Relaxed point defects in ZnBeO2 (Pna21)

Each is one defect in a periodic cell, named by the atoms that it adds and removes. Nearby atoms may have rearranged, and its site needn't be the most stable one. Unless it was free, the lattice is the bulk crystal's, which may come from another functional.

Zn in place of one O atom (Be32O63Zn33, charge +2), loosely relaxed in r2SCAN:
128
Lattice="0 5.9659 -9.5635 0 -5.9659 -9.5635 -10.0908 5.9659 0" pbc="T T T"
O -7.051 5.087 -17.177
Zn -5.482 2.241 -16.764
Zn -2.97 0.761 -16.73
Be -7.907 3.74 -16.727
Be -0.481 -1.006 -16.52
O -2.76 3.53 -15.1
O -7.794 3.56 -15.108
O -5.295 5.385 -15.107
O -0.287 -0.605 -15.029
O -3.069 0.907 -14.77
O -5.583 2.054 -14.794
O -0.552 2.052 -14.713
O -8.134 6.853 -14.734
Be -7.159 2.263 -14.364
Zn -4.578 3.711 -14.375
Zn -2.121 -0.743 -14.295
Be -4.678 0.737 -14.346
Be -2.17 2.223 -14.315
Zn -9.56 3.719 -14.34
Zn -7.078 5.23 -14.33
Be -9.732 6.699 -14.286
O -4.794 0.563 -12.707
O -2.274 2.396 -12.688
O -7.251 2.48 -12.734
O -9.834 6.541 -12.667
O -4.786 6.535 -12.712
O -1.958 -0.935 -12.351
O -4.465 3.918 -12.399
O -9.489 3.953 -12.385
O -1.949 5.039 -12.383
O -6.993 5.067 -12.367
O -9.537 9.853 -12.361
Zn -0.548 -3.508 -12.164
Zn -7.739 0.73 -12.198
Be -5.379 -0.775 -11.96
Zn -5.431 2.273 -11.975
Be -2.884 3.711 -11.954
Be -2.914 -2.236 -11.935
Be -0.35 -0.721 -11.917
Zn -2.985 0.721 -11.945
Zn -0.473 2.225 -11.941
Be -7.887 3.759 -11.938
Be -5.393 5.226 -11.949
Zn -8.018 6.695 -11.935
Be -9.655 0.797 -10.789
O -2.769 -2.429 -10.307
O -5.31 -0.582 -10.325
O -0.251 -0.589 -10.283
O -2.787 3.523 -10.313
O -7.822 3.556 -10.313
O -5.285 5.384 -10.309
O -0.263 5.371 -10.257
O -7.825 9.52 -10.305
O -8.15 0.903 -10.174
O -0.518 -3.964 -10.134
O -3.08 0.895 -9.978
O -5.61 2.044 -10.017
O -0.561 2.043 -9.969
O -8.123 6.879 -9.966
O -3.062 6.866 -9.997
O -5.597 8.023 -9.99
Be -2.173 -3.744 -9.588
Zn -4.594 -2.252 -9.578
Zn -7.108 -0.732 -9.585
Zn -2.064 -0.749 -9.552
Be -4.691 0.729 -9.564
Be -7.207 2.235 -9.605
Zn -9.626 3.703 -9.565
Zn -4.613 3.693 -9.575
Zn -7.099 5.235 -9.567
Zn -2.159 5.18 -9.58
Be -4.685 6.704 -9.559
Be -2.169 2.21 -9.545
Be -9.722 6.691 -9.531
Be -7.197 8.195 -9.55
Zn -9.611 9.597 -9.545
Zn -9.885 0.634 -8.649
O -7.319 2.382 -7.96
O -2.186 -3.567 -7.941
O -4.798 0.56 -7.933
O -2.255 2.399 -7.905
O -9.812 6.527 -7.882
O -4.762 6.525 -7.925
O -7.31 8.387 -7.911
O -4.472 -2.075 -7.611
O -1.946 -0.92 -7.574
O -9.53 3.902 -7.593
O -4.482 3.88 -7.609
O -6.999 5.038 -7.588
O -1.942 5.051 -7.597
O -9.564 9.855 -7.559
Be -2.858 -2.244 -7.172
Be -5.405 -0.746 -7.175
Zn -3 0.715 -7.195
Zn -5.514 2.229 -7.193
Be -7.92 3.709 -7.185
Be -2.906 3.693 -7.163
Be -5.379 5.207 -7.173
Zn -7.992 6.7 -7.168
Zn -0.409 -3.696 -7.062
Be -0.344 -0.749 -7.141
Zn -8.083 0.767 -7.11
Zn -0.473 2.181 -7.139
O -0.234 -0.566 -5.462
O -7.833 3.508 -5.547
O -2.766 3.548 -5.538
O -5.269 5.379 -5.54
O -3.076 0.904 -5.224
O -5.606 2.052 -5.219
O -0.531 2.058 -5.129
O -8.107 6.867 -5.143
Zn -7.076 5.161 -4.863
Zn -2.086 -0.75 -4.813
Be -4.687 0.737 -4.786
Be -7.204 2.212 -4.762
Be -2.2 2.221 -4.79
Zn -9.615 3.699 -4.767
Zn -4.588 3.691 -4.792
Be -9.7 6.716 -4.78
O -2.342 2.404 -3.161
O -7.315 2.392 -3.132
O -6.973 4.978 -2.87
O -9.78 6.588 -2.878
O -4.484 3.889 -2.821
Be -0.397 -0.852 -2.415
Zn -2.995 0.715 -2.409
Zn -5.5 2.237 -2.403
Be -7.915 3.701 -2.382

Zn in place of one O atom (Be32O63Zn33, charge +4), loosely relaxed in r2SCAN:
128
Lattice="0 5.9659 -9.5635 0 -5.9659 -9.5635 -10.0908 5.9659 0" pbc="T T T"
Zn -9.058 5.709 -18.204
O -7.104 5.108 -17.273
Zn -5.517 2.254 -16.759
Zn -3.032 0.769 -16.736
Be -7.907 3.732 -16.713
Be -0.64 -1.084 -16.46
O -0.312 -0.58 -15.064
O -7.839 3.578 -15.119
O -2.777 3.553 -15.118
O -5.354 5.399 -15.134
O -3.095 0.933 -14.785
O -5.615 2.082 -14.796
O -0.557 2.065 -14.76
O -8.136 6.852 -14.695
Be -4.701 0.762 -14.354
Be -7.189 2.265 -14.352
Zn -4.596 3.726 -14.366
Zn -2.165 -0.708 -14.275
Be -2.207 2.234 -14.323
Zn -9.592 3.739 -14.3
Be -9.752 6.711 -14.31
Zn -7.092 5.182 -14.247
O -4.796 0.586 -12.724
O -2.295 2.416 -12.708
O -7.281 2.474 -12.716
O -9.843 6.541 -12.695
O -4.81 6.543 -12.734
O -1.971 -0.914 -12.352
O -4.48 3.93 -12.399
O -9.503 3.958 -12.374
O -1.952 5.059 -12.376
O -7.015 5.066 -12.327
O -9.55 9.861 -12.338
Zn -7.844 0.753 -12.166
Zn -0.576 -3.495 -12.09
Be -2.92 -2.227 -11.952
Be -5.348 -0.752 -11.998
Zn -0.506 2.209 -11.992
Zn -5.455 2.28 -11.979
Be -2.89 3.734 -11.955
Be -0.362 -0.715 -11.921
Zn -2.998 0.742 -11.937
Be -7.909 3.751 -11.912
Be -5.405 5.239 -11.943
Zn -8.036 6.708 -11.931
Be -9.786 0.846 -10.579
O -5.181 -0.571 -10.362
O -2.762 -2.424 -10.328
O -0.25 -0.603 -10.288
O -7.832 3.53 -10.293
O -2.777 3.551 -10.316
O -5.307 5.409 -10.314
O -7.846 9.52 -10.3
O -0.264 5.345 -10.198
O -0.561 -3.916 -10.079
O -8.191 0.856 -9.994
O -3.084 0.924 -9.968
O -5.626 2.048 -10.004
O -0.612 1.97 -10.006
O -8.14 6.884 -9.965
O -3.092 6.887 -10.008
O -5.622 8.048 -9.991
Zn -6.918 -0.825 -9.751
Zn -9.672 9.457 -9.714
Be -2.164 -3.747 -9.601
Zn -4.546 -2.287 -9.592
Zn -2.072 -0.738 -9.587
Be -4.666 0.763 -9.571
Be -7.203 2.249 -9.563
Be -2.194 2.227 -9.561
Zn -9.638 3.693 -9.571
Zn -4.612 3.724 -9.627
Zn -7.114 5.232 -9.572
Zn -2.162 5.236 -9.58
Be -4.707 6.723 -9.565
Be -9.73 6.66 -9.545
Be -7.212 8.181 -9.546
O -2.253 -3.562 -7.951
O -4.819 0.584 -7.93
O -7.322 2.403 -7.924
O -2.258 2.438 -7.913
O -9.81 6.55 -7.886
O -4.809 6.559 -7.933
O -7.357 8.407 -7.909
O -9.569 10.061 -7.657
O -4.505 -2.057 -7.626
O -1.955 -0.914 -7.591
O -9.529 3.927 -7.595
O -4.476 3.942 -7.646
O -7.018 5.046 -7.587
O -1.982 5.091 -7.601
Be -2.917 -2.211 -7.183
Be -5.355 -0.747 -7.188
Zn -2.997 0.725 -7.208
Zn -5.41 2.321 -7.223
Be -7.93 3.745 -7.155
Be -2.928 3.734 -7.175
Be -5.409 5.243 -7.183
Be -0.355 -0.709 -7.142
Zn -0.53 2.133 -7.127
Zn -7.993 6.698 -7.148
Zn -0.613 -3.416 -7.03
Zn -7.513 0.851 -6.888
O -2.776 3.577 -5.554
O -0.256 -0.549 -5.463
O -7.849 3.534 -5.522
O -5.297 5.4 -5.547
O -5.639 2.066 -5.258
O -3.102 0.923 -5.245
O -0.542 2.089 -5.163
O -8.133 6.881 -5.129
Zn -2.109 -0.728 -4.798
Be -4.711 0.752 -4.799
Be -2.224 2.244 -4.793
Zn -4.607 3.715 -4.805
Zn -7.087 5.195 -4.828
Be -9.722 6.738 -4.781
Be -7.213 2.262 -4.717
Zn -9.621 3.728 -4.737
O -2.347 2.415 -3.177
O -7.32 2.415 -3.117
O -4.494 3.895 -2.849
O -6.989 5.024 -2.811
O -9.813 6.614 -2.803
Be -0.401 -0.818 -2.402
Zn -3.013 0.728 -2.414
Zn -5.496 2.243 -2.402
Be -7.925 3.715 -2.389

Zn in place of one O atom (Be32O63Zn33, charge +3, atomic moments summing to 0.7 μB), loosely relaxed in r2SCAN:
128
Lattice="0 5.9659 -9.5635 0 -5.9659 -9.5635 -10.0908 5.9659 0" pbc="T T T"
O -7.036 5.06 -17.204
Zn -5.491 2.236 -16.766
Zn -2.999 0.742 -16.72
Be -7.905 3.727 -16.727
Be -0.526 -1.082 -16.498
O -0.284 -0.598 -15.054
O -2.755 3.528 -15.109
O -7.799 3.561 -15.109
O -5.302 5.38 -15.113
O -3.072 0.91 -14.769
O -5.587 2.056 -14.795
O -0.544 2.052 -14.729
O -8.13 6.843 -14.735
Be -7.162 2.259 -14.361
Zn -4.576 3.707 -14.372
Zn -2.125 -0.736 -14.288
Be -4.683 0.737 -14.345
Be -2.179 2.22 -14.31
Zn -9.557 3.722 -14.327
Zn -7.069 5.207 -14.297
Be -9.731 6.697 -14.298
O -4.795 0.563 -12.708
O -2.271 2.396 -12.692
O -7.258 2.473 -12.724
O -9.834 6.539 -12.682
O -4.793 6.533 -12.722
O -1.959 -0.934 -12.353
O -4.466 3.915 -12.401
O -9.493 3.952 -12.375
O -1.951 5.039 -12.384
O -6.997 5.063 -12.354
O -9.54 9.853 -12.351
Zn -0.554 -3.503 -12.152
Zn -7.747 0.725 -12.201
Be -5.374 -0.776 -11.963
Zn -5.431 2.271 -11.974
Be -2.885 3.71 -11.955
Be -2.915 -2.237 -11.939
Be -0.356 -0.714 -11.921
Zn -2.988 0.724 -11.942
Zn -0.475 2.217 -11.938
Be -7.888 3.754 -11.929
Be -5.392 5.225 -11.948
Zn -8.023 6.695 -11.933
Be -9.675 0.786 -10.789
O -2.759 -2.433 -10.312
O -5.297 -0.587 -10.328
O -0.259 -0.578 -10.288
O -7.822 3.548 -10.307
O -2.789 3.522 -10.315
O -5.286 5.385 -10.312
O -7.827 9.504 -10.31
O -0.266 5.375 -10.238
O -0.508 -3.969 -10.077
O -8.176 0.888 -10.113
O -3.083 0.9 -9.975
O -5.62 2.039 -10.011
O -0.562 2.038 -9.969
O -8.124 6.872 -9.967
O -3.067 6.868 -10.002
O -5.598 8.022 -9.991
Be -2.182 -3.752 -9.593
Zn -4.584 -2.262 -9.589
Zn -7.093 -0.761 -9.623
Zn -2.072 -0.745 -9.564
Be -4.69 0.727 -9.566
Be -7.207 2.235 -9.606
Zn -9.624 3.732 -9.588
Zn -4.615 3.694 -9.592
Zn -7.095 5.236 -9.567
Zn -2.166 5.186 -9.596
Be -4.689 6.704 -9.562
Be -7.198 8.184 -9.552
Zn -9.615 9.588 -9.571
Be -2.168 2.213 -9.549
Be -9.72 6.694 -9.534
Zn -9.799 0.674 -8.672
O -7.343 2.366 -7.952
O -2.205 -3.586 -7.944
O -4.804 0.562 -7.931
O -2.246 2.408 -7.906
O -9.807 6.533 -7.881
O -4.774 6.524 -7.928
O -7.32 8.377 -7.912
O -4.472 -2.08 -7.617
O -1.946 -0.926 -7.581
O -9.528 3.909 -7.609
O -4.477 3.885 -7.62
O -7 5.024 -7.588
O -1.927 5.072 -7.611
O -9.555 9.895 -7.584
Be -2.884 -2.233 -7.174
Be -5.385 -0.76 -7.179
Zn -2.997 0.719 -7.2
Zn -5.483 2.247 -7.198
Be -7.924 3.717 -7.175
Be -2.911 3.691 -7.167
Be -5.384 5.208 -7.175
Zn -7.985 6.688 -7.158
Be -0.35 -0.726 -7.141
Zn -0.465 2.181 -7.142
Zn -0.524 -3.522 -7.019
Zn -7.847 0.748 -7.047
O -0.237 -0.566 -5.465
O -7.842 3.506 -5.546
O -2.759 3.557 -5.546
O -5.27 5.376 -5.542
O -3.077 0.908 -5.23
O -5.61 2.054 -5.232
O -0.527 2.065 -5.135
O -8.107 6.862 -5.136
Zn -7.07 5.16 -4.857
Zn -2.093 -0.747 -4.811
Be -4.689 0.736 -4.792
Be -7.201 2.222 -4.755
Be -2.197 2.224 -4.794
Zn -4.583 3.691 -4.79
Be -9.7 6.718 -4.783
Zn -9.608 3.714 -4.74
O -2.338 2.401 -3.162
O -7.318 2.39 -3.137
O -6.978 4.979 -2.86
O -9.785 6.593 -2.86
O -4.485 3.885 -2.824
Be -0.407 -0.858 -2.415
Zn -3.004 0.714 -2.414
Zn -5.501 2.233 -2.403
Be -7.916 3.694 -2.381

Be in place of one O atom (Be33O63Zn32, charge +2), loosely relaxed in r2SCAN:
128
Lattice="0 5.9659 -9.5635 0 -5.9659 -9.5635 -10.0908 5.9659 0" pbc="T T T"
Be -0.221 -0.502 -17.801
O -7.076 5.123 -17.174
Zn -5.518 2.271 -16.776
Zn -2.986 0.798 -16.74
Be -7.916 3.797 -16.714
Be -0.738 -1.349 -16.121
O -7.817 3.576 -15.111
O -2.773 3.561 -15.104
O -5.29 5.418 -15.113
O -0.333 -0.684 -14.853
O -3.096 0.938 -14.792
O -0.572 2.007 -14.795
O -5.603 2.079 -14.804
O -8.157 6.87 -14.796
Be -4.7 0.767 -14.359
Be -2.16 2.244 -14.365
Be -7.183 2.253 -14.366
Zn -4.596 3.733 -14.388
Zn -7.101 5.275 -14.383
Be -9.735 6.691 -14.297
Zn -2.195 -0.658 -14.171
Zn -9.519 3.637 -14.202
O -4.783 0.593 -12.721
O -2.262 2.425 -12.72
O -7.301 2.451 -12.73
O -9.814 6.547 -12.662
O -4.783 6.567 -12.725
O -4.47 3.925 -12.41
O -6.991 5.07 -12.398
O -1.948 5.087 -12.371
O -1.969 -0.878 -12.283
O -9.509 3.916 -12.304
Zn -7.952 0.749 -12.058
Zn -0.464 -3.676 -11.988
Be -5.389 -0.732 -11.975
Zn -0.467 2.232 -11.996
Zn -5.488 2.279 -11.99
Be -2.89 3.726 -11.987
Be -5.39 5.243 -11.974
Zn -7.992 6.716 -11.969
Be -2.882 -2.21 -11.923
Be -0.342 -0.725 -11.902
Zn -3.002 0.783 -11.921
Be -7.888 3.76 -11.926
O -2.775 -2.407 -10.3
O -5.292 -0.554 -10.338
O -0.238 -0.569 -10.281
O -2.78 3.54 -10.334
O -7.786 3.584 -10.303
O -5.27 5.417 -10.331
O -7.787 9.557 -10.343
O -8.087 0.958 -10.078
O -0.528 -3.867 -10.026
O -3.073 0.928 -9.967
O -0.562 2.047 -9.989
O -5.585 2.077 -10.017
O -8.111 6.911 -9.995
O -3.07 6.925 -10.026
O -5.6 8.054 -9.998
Be -9.617 0.927 -9.767
Zn -2.203 5.248 -9.768
O -0.216 5.442 -9.81
Zn -9.578 9.558 -9.727
Be -2.149 -3.698 -9.557
Zn -4.588 -2.223 -9.58
Zn -7.082 -0.698 -9.578
Zn -2.057 -0.73 -9.573
Be -4.684 0.757 -9.568
Be -2.168 2.232 -9.562
Be -7.172 2.269 -9.572
Zn -4.62 3.722 -9.595
Zn -7.083 5.262 -9.582
Be -9.704 6.689 -9.562
Be -4.689 6.743 -9.577
Be -7.192 8.226 -9.571
Zn -9.586 3.754 -9.537
O -2.185 -3.558 -7.924
O -4.795 0.583 -7.939
O -7.318 2.395 -7.944
O -2.245 2.437 -7.925
O -9.793 6.499 -7.925
O -4.769 6.554 -7.938
O -7.364 8.44 -7.935
O -4.489 -2.058 -7.612
O -1.956 -0.903 -7.597
O -9.543 3.858 -7.576
O -4.466 3.91 -7.622
O -6.995 5.053 -7.612
O -1.794 5.149 -7.626
O -9.666 10.008 -7.554
Zn -0.33 -3.958 -7.281
Zn -8.312 0.76 -7.266
Be -2.845 -2.238 -7.177
Be -0.349 -0.792 -7.165
Be -5.423 -0.714 -7.178
Zn -3.001 0.723 -7.206
Zn -0.458 2.127 -7.211
Zn -5.545 2.234 -7.193
Be -7.926 3.713 -7.187
Be -2.942 3.675 -7.191
Be -5.392 5.234 -7.181
Zn -7.98 6.713 -7.194
O -2.685 3.632 -5.585
O -0.251 -0.58 -5.509
O -7.818 3.547 -5.549
O -5.276 5.399 -5.549
O -3.063 0.966 -5.229
O -5.592 2.086 -5.228
O -0.521 2.086 -5.241
O -8.11 6.888 -5.216
Zn -2.102 -0.716 -4.86
Zn -9.645 3.641 -4.898
Be -4.687 0.772 -4.798
Be -7.218 2.228 -4.807
Be -2.135 2.272 -4.804
Zn -4.579 3.719 -4.814
Zn -7.097 5.212 -4.844
Be -9.704 6.711 -4.812
O -7.316 2.424 -3.165
O -2.244 2.47 -3.176
O -9.823 6.559 -3.137
O -6.993 5.054 -2.864
O -9.549 3.919 -2.816
O -4.468 3.913 -2.843
Be -0.371 -0.77 -2.721
Zn -2.99 0.813 -2.466
Zn -5.509 2.276 -2.417
Be -7.895 3.751 -2.431

Be in place of one O atom (Be33O63Zn32, charge +4), loosely relaxed in r2SCAN:
128
Lattice="0 5.9659 -9.5635 0 -5.9659 -9.5635 -10.0908 5.9659 0" pbc="T T T"
O -9.788 6.489 -17.502
O -7.011 4.935 -17.178
Zn -5.393 2.389 -16.886
Zn -2.932 0.751 -16.789
Be -0.338 -0.795 -16.741
Be -7.968 3.655 -16.7
O -0.262 -0.58 -15.111
O -7.858 3.518 -15.073
O -2.789 3.557 -15.121
O -5.329 5.38 -15.114
O -5.643 2.035 -14.877
O -3.108 0.906 -14.826
O -0.559 2.068 -14.794
O -8.127 6.871 -14.797
Zn -2.079 -0.743 -14.382
Be -2.207 2.24 -14.353
Zn -4.601 3.72 -14.369
Zn -7.128 5.209 -14.361
Be -4.68 0.758 -14.34
Zn -9.672 3.711 -14.342
Be -9.719 6.685 -14.349
Be -7.251 2.27 -14.249
O -4.822 0.558 -12.743
O -7.298 2.424 -12.666
O -2.3 2.398 -12.74
O -9.847 6.528 -12.719
O -4.804 6.532 -12.719
O -1.999 -0.92 -12.424
O -9.572 3.872 -12.35
O -4.507 3.888 -12.412
O -1.974 5.039 -12.395
O -7.034 5.057 -12.362
Zn -0.518 -3.796 -12.045
Be -2.892 -2.245 -11.978
Be -0.422 -0.737 -12.012
Zn -3.001 0.728 -11.978
Zn -5.486 2.235 -11.952
Zn -0.493 2.255 -12.023
Be -7.926 3.721 -11.977
Be -2.894 3.721 -11.976
Be -5.398 5.212 -11.985
Zn -8.048 6.692 -11.995
Be -5.407 -0.746 -11.925
Zn -8.044 0.748 -11.938
O -2.763 -2.426 -10.343
O -5.307 -0.561 -10.312
O -0.343 -0.57 -10.347
O -7.865 3.518 -10.326
O -2.785 3.551 -10.34
O -5.27 5.388 -10.327
O -0.25 5.377 -10.327
O -7.85 9.455 -10.268
O -0.603 2.068 -10.059
O -0.566 -3.94 -10.003
O -8.121 0.902 -9.966
O -3.119 0.93 -10.006
O -5.637 2.076 -9.982
Zn -9.73 3.669 -9.99
O -3.087 6.881 -9.978
O -5.615 8.019 -9.959
O -8.181 6.823 -9.902
Zn -4.575 -2.231 -9.655
Zn -7.052 5.13 -9.724
Be -9.911 6.72 -9.674
Be -2.17 -3.735 -9.591
Zn -7.122 -0.765 -9.592
Zn -2.163 -0.728 -9.599
Be -9.715 0.71 -9.578
Be -4.72 0.755 -9.569
Be -7.234 2.223 -9.564
Be -2.189 2.237 -9.593
Zn -4.573 3.683 -9.627
Zn -2.064 5.216 -9.614
Be -4.673 6.7 -9.586
Be -7.194 8.183 -9.587
Zn -9.677 9.67 -9.589
Be -8.306 6.656 -8.25
O -9.844 6.566 -7.987
O -2.23 -3.519 -7.94
O -4.845 0.574 -7.934
O -2.24 2.39 -7.942
O -7.366 2.499 -7.915
O -4.8 6.518 -7.9
O -7.409 8.083 -7.866
O -7.522 5.239 -7.753
O -4.43 -2.008 -7.667
O -1.946 -0.873 -7.621
O -4.462 3.856 -7.633
O -1.959 5.047 -7.621
O -9.521 9.832 -7.616
Be -2.849 -2.2 -7.173
Be -5.419 -0.754 -7.183
Zn -7.977 0.689 -7.202
Zn -3.055 0.771 -7.198
Zn -5.51 2.216 -7.184
Zn -0.454 2.288 -7.156
Be -2.827 3.692 -7.189
Zn -0.581 -3.998 -7.123
Be -0.572 -0.381 -7.089
Be -7.659 3.793 -7.112
Be -4.973 5.187 -7.104
Zn -6.876 6.619 -6.484
O -0.254 -0.577 -5.589
O -2.792 3.544 -5.557
O -7.838 3.576 -5.574
O -5.375 5.373 -5.584
O -3.098 0.9 -5.239
O -0.557 2.037 -5.213
O -5.627 2.066 -5.23
O -8.088 6.828 -5.036
Zn -2.102 -0.74 -4.777
Be -4.704 0.726 -4.789
Be -7.221 2.197 -4.783
Be -2.184 2.213 -4.796
Zn -9.677 3.716 -4.801
Zn -4.568 3.653 -4.751
Be -9.713 6.696 -4.77
Zn -7.184 5.082 -4.551
O -2.309 2.397 -3.169
O -7.33 2.399 -3.141
O -9.84 6.498 -3.149
O -9.534 3.882 -2.847
O -4.514 3.894 -2.813
O -7.028 5.021 -2.686
Be -0.367 -0.769 -2.393
Zn -2.998 0.717 -2.406
Zn -5.509 2.229 -2.409
Be -7.955 3.685 -2.335

Be in place of one O atom (Be33O63Zn32, charge -2), loosely relaxed in r2SCAN:
128
Lattice="0 5.9659 -9.5635 0 -5.9659 -9.5635 -10.0908 5.9659 0" pbc="T T T"
O -9.907 6.748 -17.529
O -6.941 5.116 -17.164
O -4.501 3.854 -17.141
Be -0.341 -0.571 -16.775
Zn -2.858 0.857 -16.764
Be -7.9 3.833 -16.774
Zn -5.547 2.217 -16.733
O -0.26 -0.516 -15.131
O -2.805 3.546 -15.069
O -7.776 3.586 -15.126
O -5.262 5.382 -15.076
O -3.105 0.925 -14.795
O -5.603 2.044 -14.773
O -8.113 6.905 -14.797
O -0.603 2.047 -14.605
Zn -2.066 -0.709 -14.414
Be -7.207 2.239 -14.362
Zn -9.602 3.781 -14.435
Zn -7.099 5.271 -14.385
Be -9.752 6.762 -14.355
Be -4.678 0.748 -14.328
Be -2.152 2.233 -14.318
Zn -4.609 3.689 -14.325
O -7.276 2.394 -12.751
O -4.774 0.557 -12.695
O -2.327 2.393 -12.666
O -9.799 6.502 -12.741
O -4.767 6.507 -12.664
O -1.99 -0.948 -12.464
O -9.489 3.896 -12.435
O -6.987 5.056 -12.423
O -4.503 3.887 -12.35
O -1.971 5.021 -12.327
Zn -0.494 -3.707 -12.151
Zn -0.421 2.279 -12.124
Be -0.363 -0.762 -12.047
Zn -8.017 0.74 -11.962
Be -7.876 3.714 -12.016
Zn -8.035 6.676 -11.96
Be -2.92 -2.227 -11.943
Be -5.422 -0.749 -11.936
Zn -2.946 0.696 -11.936
Zn -5.499 2.223 -11.944
Be -2.892 3.701 -11.915
Be -5.413 5.206 -11.932
O -0.32 -0.571 -10.496
O -7.663 3.481 -10.441
O -7.824 9.5 -10.35
O -2.812 -2.402 -10.317
O -5.307 -0.588 -10.295
O -2.792 3.54 -10.289
O -0.223 5.327 -10.314
O -5.335 5.377 -10.275
O -0.657 -4.02 -10.222
O -8.118 0.914 -9.988
O -3.05 0.877 -9.97
O -5.547 2.017 -9.977
O -0.563 2.01 -10.043
O -8.14 6.865 -9.995
O -5.6 8.004 -9.974
O -3.112 6.857 -9.943
Zn -9.619 3.593 -9.789
Be -9.772 6.603 -9.67
Be -2.159 -3.732 -9.61
Zn -7.144 -0.761 -9.579
Be -9.772 0.754 -9.62
Be -7.164 2.209 -9.576
Be -2.139 2.214 -9.577
Zn -4.603 3.698 -9.573
Zn -7.176 5.184 -9.59
Zn -2.028 5.217 -9.587
Be -7.218 8.197 -9.577
Zn -4.604 -2.263 -9.544
Zn -1.992 -0.785 -9.541
Be -4.643 0.705 -9.545
Be -4.699 6.687 -9.535
Zn -9.636 9.592 -9.545
O -9.824 5.936 -8.122
O -2.192 -3.476 -7.964
Be -9.031 4.617 -7.974
O -7.279 8.462 -7.968
O -4.714 0.534 -7.911
O -7.175 2.34 -7.896
O -2.268 2.48 -7.933
O -4.772 6.523 -7.887
O -9.421 10.199 -7.679
Zn -0.173 -3.208 -7.607
O -2.105 -0.88 -7.556
O -4.51 3.907 -7.589
O -7.444 4.948 -7.643
O -1.975 5.1 -7.601
Be -5.363 -0.757 -7.155
Zn -8.104 0.722 -7.218
Be -2.868 3.772 -7.168
Be -2.905 -2.249 -7.144
Zn -2.94 0.837 -7.134
Zn -5.384 2.163 -7.13
Zn -0.427 2.445 -7.146
Be -5.169 5.255 -7.08
Zn -8.545 7.18 -7.131
Be -0.664 -0.606 -7.001
Be -7.564 3.541 -6.987
O -0.404 -0.387 -5.475
O -2.821 3.567 -5.54
O -5.309 5.388 -5.524
O -7.613 3.529 -5.44
Zn -9.67 3.675 -5.412
O -3.082 0.925 -5.174
O -5.552 2.018 -5.171
O -8.152 6.91 -5.19
O -0.613 2.176 -4.944
Zn -7.165 5.3 -4.791
Zn -2.131 -0.763 -4.699
Be -4.653 0.718 -4.733
Be -7.164 2.191 -4.712
Be -2.213 2.266 -4.718
Zn -4.616 3.706 -4.746
Be -9.778 6.786 -4.715
O -7.274 2.369 -3.109
O -2.402 2.411 -3.106
O -9.806 6.499 -3.113
O -9.503 3.895 -2.92
O -4.527 3.907 -2.8
O -7.003 5.054 -2.821
Be -0.301 -0.807 -2.41
Zn -5.476 2.225 -2.368
Be -7.954 3.718 -2.438
Zn -2.953 0.712 -2.341
